Relaxed structures from a DFT study of these cases:
- Zn (P63/mmc)
- pseudomorphic Zn on monolayer WS2

They can include metastable forms and reference structures, such as a clean host or a free molecule. Learned potentials proposed many of the starting structures, and made any amorphous part.

Whole layers (S2WZn), relaxed in r2SCAN+rVV10:
4
Lattice="3.1701 0 0 1.5851 2.7454 0 0 0 25.1" pbc="T T F"
S 1.585 0.938 1.682
W 3.17 0.023 3.244
S 1.585 0.939 4.813
Zn 3.17 1.76 7.573

Whole layers (S2WZn), relaxed in r2SCAN+rVV10:
4
Lattice="3.1701 0 0 1.5851 2.7454 0 0 0 25.1" pbc="T T F"
S 1.588 0.914 1.663
W 1.588 2.744 3.224
S 1.588 0.914 4.794
Zn 3.162 0.005 7.631

Whole layers (S2WZn), relaxed in PBEsol:
4
Lattice="3.1463 0 0 1.5732 2.7248 0 0 0 24.9115" pbc="T T F"
S 1.566 0.912 1.866
W 3.139 0.004 3.433
S 1.567 0.912 5.006
Zn 1.593 0.896 7.747

Whole layers (S2WZn), relaxed in rev-vdW-DF2:
4
Lattice="3.1733 0 0 1.5866 2.7482 0 0 0 25.1254" pbc="T T F"
S 1.206 1.135 1.86
W 2.792 0.219 3.435
S 1.206 1.135 5.018
Zn 2.729 0.258 7.889

Whole layers (S2WZn), relaxed in r2SCAN+rVV10:
4
Lattice="3.1701 0 0 1.5851 2.7454 0 0 0 25.1" pbc="T T F"
S 1.585 0.915 1.9
W 1.585 2.745 3.461
S 1.585 0.915 5.027
Zn 1.584 0.916 7.784

Whole layers (S2WZn2), relaxed in r2SCAN+rVV10:
5
Lattice="3.1701 0 0 1.5851 2.7454 0 0 0 25.1" pbc="T T F"
S 1.585 1.207 1.704
W 3.17 0.292 3.267
S 1.585 1.21 4.842
Zn 3.17 1.363 7.587
Zn 1.585 0.434 9.445

Whole layers (S2WZn2), relaxed in r2SCAN+rVV10:
5
Lattice="3.1701 0 0 1.5851 2.7454 0 0 0 25.1" pbc="T T F"
S 1.108 0.642 1.851
W 4.278 2.473 3.416
S 1.108 0.642 4.992
Zn 1.107 0.64 7.522
Zn 2.692 1.556 9.322

Whole layers (S2WZn2), relaxed in PBEsol:
5
Lattice="3.1463 0 0 1.5732 2.7248 0 0 0 24.9115" pbc="T T F"
S 2.046 1.169 1.795
W 0.473 0.261 3.364
S 2.047 1.17 4.946
Zn 2.043 1.162 7.472
Zn 0.47 0.254 9.296

Whole layers (S2WZn2), relaxed in rev-vdW-DF2:
5
Lattice="3.1733 0 0 1.5866 2.7482 0 0 0 25.1254" pbc="T T F"
S 2.064 1.175 1.718
W 0.477 0.259 3.295
S 2.064 1.175 4.88
Zn 2.06 1.179 7.624
Zn 0.474 0.263 9.578

Whole layers (S2WZn2), relaxed in r2SCAN+rVV10:
5
Lattice="3.1701 0 0 1.5851 2.7454 0 0 0 25.1" pbc="T T F"
S 2.06 1.176 1.842
W 0.475 0.261 3.405
S 2.06 1.176 4.982
Zn 2.061 1.175 7.51
Zn 0.476 0.26 9.305

Whole layers (S2WZn3), relaxed in r2SCAN+rVV10:
6
Lattice="3.1701 0 0 1.5851 2.7454 0 0 0 25.1" pbc="T T F"
S 1.585 0.91 2.04
W 1.585 2.741 3.606
S 1.585 0.91 5.187
Zn 1.594 0.914 7.686
Zn 3.179 1.83 9.484
Zn 1.594 2.745 11.355

Whole layers (S2WZn3), relaxed in r2SCAN+rVV10:
6
Lattice="3.1701 0 0 1.5851 2.7454 0 0 0 25.1" pbc="T T F"
S 1.456 0.836 2.067
W 4.626 2.666 3.633
S 1.456 0.836 5.214
Zn 1.46 0.837 7.714
Zn 3.047 1.753 9.526
Zn 1.456 0.834 11.405

Whole layers (S2WZn3), relaxed in r2SCAN+rVV10:
6
Lattice="3.1701 0 0 1.5851 2.7454 0 0 0 25.1" pbc="T T F"
S 1.585 1.234 1.714
W 3.17 0.319 3.278
S 1.585 1.238 4.854
Zn 3.17 1.339 7.605
Zn 1.585 0.405 9.459
Zn 3.17 1.321 11.339

Whole layers (S2WZn3), relaxed in r2SCAN+rVV10:
6
Lattice="3.1701 0 0 1.5851 2.7454 0 0 0 25.1" pbc="T T F"
S 0.792 1.281 1.86
W 2.377 0.366 3.427
S 0.792 1.281 5.009
Zn 0.793 1.28 7.501
Zn 2.378 0.365 9.295
Zn 2.378 2.196 11.158

Whole layers (S2WZn3), relaxed in PBEsol:
6
Lattice="3.1463 0 0 1.5732 2.7248 0 0 0 24.9115" pbc="T T F"
S 2.177 1.243 1.837
W 0.603 0.335 3.408
S 2.177 1.243 4.992
Zn 2.176 1.242 7.492
Zn 0.602 0.334 9.324
Zn 2.175 1.242 11.216

Whole layers (S2WZn3), relaxed in rev-vdW-DF2:
6
Lattice="3.1733 0 0 1.5866 2.7482 0 0 0 25.1254" pbc="T T F"
S 2.194 1.252 1.764
W 0.607 0.336 3.343
S 2.194 1.252 4.932
Zn 2.196 1.254 7.581
Zn 0.609 0.338 9.493
Zn 2.196 1.254 11.47

Whole layers (S2WZn3), relaxed in r2SCAN+rVV10:
6
Lattice="3.1701 0 0 1.5851 2.7454 0 0 0 25.1" pbc="T T F"
S 2.186 1.248 1.904
W 0.601 0.333 3.471
S 2.187 1.248 5.053
Zn 2.198 1.255 7.544
Zn 0.614 0.34 9.339
Zn 2.199 1.256 11.201
